Relaxed structures: Im-3m W(110) on P21/m Pt6Si5(001)

9 cells of W(110) on 3 of Pt6Si5(001), with [3-31] along [1-10]; the film is strained by +4.1% and −1.4% in the plane and −0.8% along its normal. The learned potential PET-MAD placed the film on the substrate, for up to three pairs of terminations. DFT then relaxed up to 6 Å on each side of the interface, with the rest of the substrate held and the rest of the film rigid, and the same atoms of each slab alone.

The interface (Pt36Si30W54), relaxed in r2SCAN+rVV10:
120
Lattice="3.5181 6.1741 0 -7.0362 6.1741 0 0 0 40.32" pbc="T T F"
Pt -4.394 4.612 6.794
Pt -0.876 4.612 6.794
Pt -4.394 10.786 6.794
Si -0.875 0.788 6.916
Si -4.393 6.962 6.916
Si -0.875 6.962 6.916
Pt -2.635 2.346 6.959
Pt 0.883 2.346 6.959
Pt -2.635 8.52 6.959
Si -2.636 4.36 8.332
Si 0.882 4.36 8.332
Si -2.636 10.534 8.332
Si 0.879 1.571 9.167
Si -2.639 7.745 9.167
Si 0.879 7.745 9.167
Pt -4.4 5.979 9.257
Pt -0.882 5.979 9.257
Pt 2.636 5.979 9.257
Pt -0.881 1.985 10.84
Pt -2.639 4.264 10.766
Pt 0.879 4.264 10.766
Pt -4.399 8.159 10.84
Pt -0.881 8.159 10.84
Pt -2.639 10.438 10.766
Si -4.398 5.726 11.688
Si -0.879 5.726 11.688
Si 2.639 5.726 11.688
Si -2.639 2.625 12.546
Si 0.879 2.625 12.546
Si -2.639 8.799 12.546
Pt -2.639 4.956 13.511
Pt 0.879 4.956 13.511
Pt -2.639 11.13 13.511
Pt -0.879 1.218 13.56
Pt -4.398 7.393 13.56
Pt -0.879 7.393 13.56
Si -0.879 3.55 14.525
Si -4.398 9.724 14.525
Si -0.879 9.724 14.525
Si -6.157 6.623 15.383
Si -2.639 6.623 15.383
Si 0.88 6.623 15.383
Pt -2.581 4.236 16.237
Pt 0.855 4.252 16.221
Pt -2.661 10.389 16.226
Pt -0.861 1.9 16.277
Pt -4.406 8.071 16.262
Pt -0.886 8.094 16.28
Si -4.39 4.488 17.849
Si -0.847 4.611 17.92
Si 2.602 4.567 17.869
Pt -6.151 6.371 17.863
Pt -2.64 6.387 17.895
Pt 0.887 6.427 17.877
Si -4.411 8.031 18.619
Si -0.745 1.845 18.679
Si -0.924 8.016 18.694
Pt -0.781 3.76 20.146
Pt -4.516 9.935 20.123
Si -2.619 5.298 20.231
Pt 0.943 7.864 20.229
Pt -0.878 9.92 20.163
Si -2.704 11.383 20.156
Pt -2.753 7.7 20.347
Si 0.933 5.503 20.422
Pt -6.006 7.512 20.384
W -2.615 3.647 22.451
W -4.943 5.69 22.467
W -4.568 8.463 22.547
W -0.371 1.678 22.577
W 0.111 4.395 22.629
W 2.837 5.075 22.561
W -2.251 6.367 22.649
W 0.45 7.049 22.644
W -1.9 9.118 22.559
W -3.825 4.685 24.741
W -6.155 6.77 24.704
W -3.436 7.427 24.749
W -3.022 10.199 24.727
W -1.488 2.635 24.759
W 1.281 3.322 24.764
W -1.087 5.356 24.797
W 1.662 6.074 24.776
W -0.697 8.135 24.759
W -0.297 1.603 26.97
W -2.652 3.665 26.979
W 0.096 4.346 26.979
W 2.84 5.042 26.968
W -4.993 5.723 26.957
W -2.256 6.414 26.979
W 0.482 7.093 26.981
W -4.598 8.469 26.967
W -1.869 9.15 26.972
W -1.472 2.635 29.188
W 1.265 3.321 29.188
W -3.817 4.693 29.188
W -1.081 5.379 29.188
W 1.655 6.065 29.188
W -6.162 6.751 29.188
W -3.426 7.437 29.188
W -0.69 8.123 29.188
W -3.035 10.181 29.188
W -0.297 1.605 31.401
W -2.642 3.663 31.401
W 0.094 4.35 31.401
W 2.83 5.035 31.401
W -4.988 5.721 31.401
W -2.251 6.407 31.401
W 0.485 7.094 31.401
W -4.597 8.466 31.401
W -1.861 9.152 31.401
W -1.468 2.632 33.529
W 1.269 3.318 33.529
W -3.813 4.69 33.529
W -1.077 5.376 33.529
W 1.66 6.062 33.529
W -6.158 6.748 33.529
W -3.422 7.434 33.529
W -0.686 8.12 33.529
W -3.031 10.178 33.529

The strained slab of Im-3m W(110) alone (W54), relaxed in r2SCAN+rVV10:
54
Lattice="3.5181 6.1741 0 -7.0362 6.1741 0 0 0 24" pbc="T T F"
W -0.289 1.601 6.535
W -2.634 3.659 6.535
W 0.101 4.344 6.535
W 2.838 5.03 6.535
W -4.98 5.717 6.535
W -2.244 6.402 6.535
W 0.493 7.089 6.535
W -4.588 8.461 6.535
W -1.852 9.147 6.535
W -1.463 2.63 8.665
W 1.274 3.315 8.665
W -3.808 4.688 8.665
W -1.072 5.373 8.664
W 1.665 6.059 8.664
W -6.153 6.746 8.664
W -3.417 7.432 8.664
W -0.681 8.118 8.664
W -3.026 10.176 8.664
W -0.29 1.6 10.9
W -2.636 3.659 10.9
W 0.1 4.345 10.9
W 2.837 5.031 10.9
W -4.981 5.717 10.9
W -2.245 6.403 10.9
W 0.491 7.089 10.901
W -4.59 8.461 10.9
W -1.854 9.147 10.9
W -1.464 2.63 13.112
W 1.273 3.316 13.112
W -3.809 4.688 13.112
W -1.073 5.374 13.112
W 1.664 6.06 13.112
W -6.154 6.746 13.112
W -3.418 7.432 13.112
W -0.682 8.118 13.112
W -3.027 10.176 13.112
W -0.289 1.6 15.325
W -2.634 3.658 15.325
W 0.102 4.344 15.325
W 2.838 5.03 15.325
W -4.979 5.716 15.325
W -2.243 6.402 15.325
W 0.493 7.088 15.325
W -4.589 8.46 15.325
W -1.852 9.146 15.325
W -1.459 2.626 17.453
W 1.277 3.312 17.453
W -3.805 4.684 17.453
W -1.069 5.37 17.453
W 1.668 6.056 17.453
W -6.15 6.742 17.453
W -3.414 7.428 17.453
W -0.678 8.114 17.453
W -3.023 10.172 17.453

The interface (Pt36Si30W54), relaxed in r2SCAN+rVV10:
120
Lattice="3.5181 6.1741 0 -7.0362 6.1741 0 0 0 40.32" pbc="T T F"
Pt -0.871 2.641 6.875
Si -2.629 4.181 6.865
Si 0.889 4.181 6.865
Pt -4.389 8.815 6.875
Pt -0.871 8.815 6.875
Si -2.629 10.355 6.865
Pt -6.151 6.499 7.301
Pt -2.633 6.499 7.301
Pt 0.885 6.499 7.301
Pt -4.397 4.784 8.825
Pt -0.879 4.784 8.825
Pt 2.639 4.784 8.825
Si -0.873 0.949 8.872
Si -4.391 7.123 8.872
Si -0.873 7.123 8.872
Pt -2.634 2.506 9.172
Pt 0.884 2.506 9.172
Pt -2.634 8.681 9.172
Si -2.638 4.447 10.527
Si 0.881 4.447 10.527
Si -2.638 10.621 10.527
Pt -4.399 5.998 11.332
Pt -0.881 5.998 11.332
Pt 2.637 5.998 11.332
Si 0.879 1.69 11.369
Si -2.639 7.864 11.369
Si 0.879 7.864 11.369
Pt -2.639 4.272 12.926
Pt 0.879 4.272 12.926
Pt -2.639 10.446 12.926
Pt -0.879 1.943 13.001
Pt -4.398 8.117 13.001
Pt -0.879 8.117 13.001
Si -4.398 5.726 13.83
Si -0.879 5.726 13.83
Si 2.639 5.726 13.83
Si -2.639 2.625 14.688
Si 0.879 2.625 14.688
Si -2.639 8.799 14.688
Pt -0.856 1.181 15.641
Pt -0.863 7.362 15.643
Pt -2.679 4.95 15.661
Pt 0.915 4.921 15.679
Pt -4.388 7.374 15.686
Pt -2.65 11.091 15.79
Si -0.879 3.575 16.609
Si -4.385 9.73 16.786
Si -0.863 9.794 16.754
Si -2.594 6.597 17.526
Si 0.887 6.598 17.487
Si -6.171 6.567 17.556
Pt -0.887 1.879 18.271
Pt -0.826 8.055 18.294
Pt -2.423 4.298 18.401
Pt 0.77 4.37 18.447
Pt -4.412 7.994 18.382
Pt -2.573 10.178 18.733
Pt -6.286 6.441 20.044
Pt -2.356 6.413 20.104
Pt 0.731 6.716 20.133
Si 2.41 4.882 20.239
Si -4.311 5.062 20.243
Si -0.791 4.502 20.315
Si -1.438 8.718 20.478
Si -0.978 2.025 20.561
Si -4.142 8.62 20.615
W 0.19 8.608 22.432
W -2.232 10.732 22.415
W -3.033 5.179 22.541
W -0.333 5.902 22.498
W 2.483 6.531 22.48
W -5.368 7.301 22.531
W -0.645 3.251 22.58
W 2.059 3.813 22.558
W -2.645 7.918 22.555
W 0.512 2.109 24.728
W -1.854 4.181 24.736
W 0.893 4.885 24.722
W -4.189 6.224 24.696
W -1.435 6.93 24.716
W 1.293 7.614 24.684
W -3.796 8.987 24.734
W -1.072 9.657 24.666
W -3.4 11.717 24.69
W -0.671 3.151 26.929
W 2.067 3.835 26.925
W -3.021 5.201 26.919
W -0.272 5.895 26.926
W 2.459 6.581 26.923
W -5.36 7.263 26.922
W -2.621 7.952 26.925
W 0.111 8.639 26.917
W -2.23 10.696 26.91
W 0.504 2.12 29.139
W -1.841 4.178 29.139
W 0.895 4.864 29.139
W -4.187 6.236 29.139
W -1.45 6.922 29.139
W 1.286 7.608 29.139
W -3.796 8.98 29.139
W -1.059 9.666 29.139
W -3.405 11.724 29.139
W -0.666 3.148 31.352
W 2.07 3.834 31.352
W -3.012 5.206 31.352
W -0.275 5.892 31.352
W 2.461 6.578 31.352
W -5.357 7.264 31.352
W -2.621 7.95 31.352
W 0.115 8.636 31.352
W -2.23 10.694 31.352
W 0.508 2.117 33.48
W -1.837 4.175 33.48
W 0.899 4.861 33.48
W -4.183 6.233 33.48
W -1.446 6.919 33.48
W 1.29 7.605 33.48
W -3.792 8.977 33.48
W -1.055 9.663 33.48
W -3.401 11.721 33.48

The interface (Pt36Si30W54), relaxed in r2SCAN+rVV10:
120
Lattice="3.5181 6.1741 0 -7.0362 6.1741 0 0 0 40.32" pbc="T T F"
Si -2.634 3.258 6.654
Si 0.884 3.258 6.654
Si -2.634 9.432 6.654
Pt -4.393 4.916 7.239
Pt -0.875 4.916 7.239
Pt 2.643 4.916 7.239
Si -6.153 6.887 7.224
Si -2.635 6.887 7.224
Si 0.883 6.887 7.224
Pt -0.882 0.927 8.948
Pt -4.4 7.101 8.948
Pt -0.882 7.101 8.948
Pt -2.637 3.326 9.024
Pt 0.881 3.326 9.024
Pt -2.637 9.5 9.024
Si -4.395 4.798 9.788
Si -0.877 4.798 9.788
Si 2.641 4.798 9.788
Si 0.881 1.645 10.686
Si -2.637 7.819 10.686
Si 0.881 7.819 10.686
Pt -2.639 4.007 11.675
Pt 0.879 4.007 11.675
Pt -4.398 6.444 11.723
Pt -0.879 6.444 11.723
Pt 2.639 6.444 11.723
Pt -2.639 10.181 11.675
Si -0.879 2.601 12.688
Si -4.398 8.775 12.688
Si -0.879 8.775 12.688
Si -6.157 5.674 13.547
Si -2.639 5.674 13.547
Si 0.88 5.674 13.547
Pt -2.639 3.282 14.376
Pt 0.879 3.282 14.376
Pt -2.639 9.457 14.376
Pt -0.879 0.954 14.451
Pt -4.398 7.128 14.451
Pt -0.88 7.128 14.451
Si -0.875 3.562 16.006
Pt -2.618 5.428 16.024
Pt 0.875 5.452 16.037
Si -4.403 9.73 16.003
Si -0.865 9.737 16.034
Pt -6.154 5.432 16.058
Si -4.408 6.977 16.825
Si -0.865 0.783 16.861
Si -0.892 7.013 16.868
Pt -0.843 2.72 18.199
Pt -4.427 8.887 18.189
Si 0.868 4.291 18.327
Pt -0.807 8.936 18.285
Si -2.572 4.305 18.366
Si -2.621 10.4 18.395
Pt -2.687 6.625 18.509
Pt -6.114 6.541 18.647
Pt 0.852 6.587 18.572
Pt 2.648 4.765 20.138
Pt -4.205 4.841 20.428
Pt -1.178 5.083 20.432
Si -0.701 0.851 20.543
Pt -2.361 2.506 20.514
Pt 0.78 2.824 20.489
Si -4.492 7.252 20.476
Si -0.782 7.37 20.459
Pt -2.67 8.789 20.457
W 0.274 4.689 22.645
W -2.149 6.794 22.64
W -2.539 4.081 22.673
W 2.932 5.482 22.732
W -4.503 8.836 22.657
W -1.696 9.592 22.712
W -0.288 1.974 22.78
W -4.886 6.117 22.785
W 0.556 7.406 22.806
W -1.373 3.036 24.92
W 1.375 3.704 24.892
W -3.701 5.103 24.908
W -0.991 5.746 24.878
W 1.752 6.429 24.94
W -6.062 7.15 24.938
W -3.316 7.839 24.892
W -0.59 8.507 24.894
W -2.923 10.56 24.898
W -0.196 1.993 27.129
W -2.542 4.051 27.129
W 0.198 4.737 27.121
W 2.932 5.42 27.13
W -4.883 6.108 27.126
W -2.144 6.798 27.112
W 0.578 7.48 27.126
W -4.487 8.854 27.123
W -1.757 9.548 27.123
W -1.367 3.022 29.34
W 1.37 3.708 29.34
W -3.712 5.08 29.34
W -0.976 5.766 29.34
W 1.761 6.452 29.34
W -6.057 7.138 29.34
W -3.321 7.824 29.34
W -0.585 8.51 29.34
W -2.93 10.568 29.34
W -0.192 1.992 31.552
W -2.537 4.05 31.552
W 0.199 4.736 31.552
W 2.936 5.422 31.552
W -4.883 6.108 31.552
W -2.146 6.794 31.552
W 0.59 7.48 31.552
W -4.492 8.852 31.552
W -1.755 9.538 31.552
W -1.362 3.018 33.681
W 1.374 3.704 33.681
W -3.708 5.076 33.681
W -0.972 5.762 33.681
W 1.765 6.448 33.681
W -6.053 7.134 33.681
W -3.317 7.82 33.681
W -0.581 8.506 33.681
W -2.926 10.564 33.681
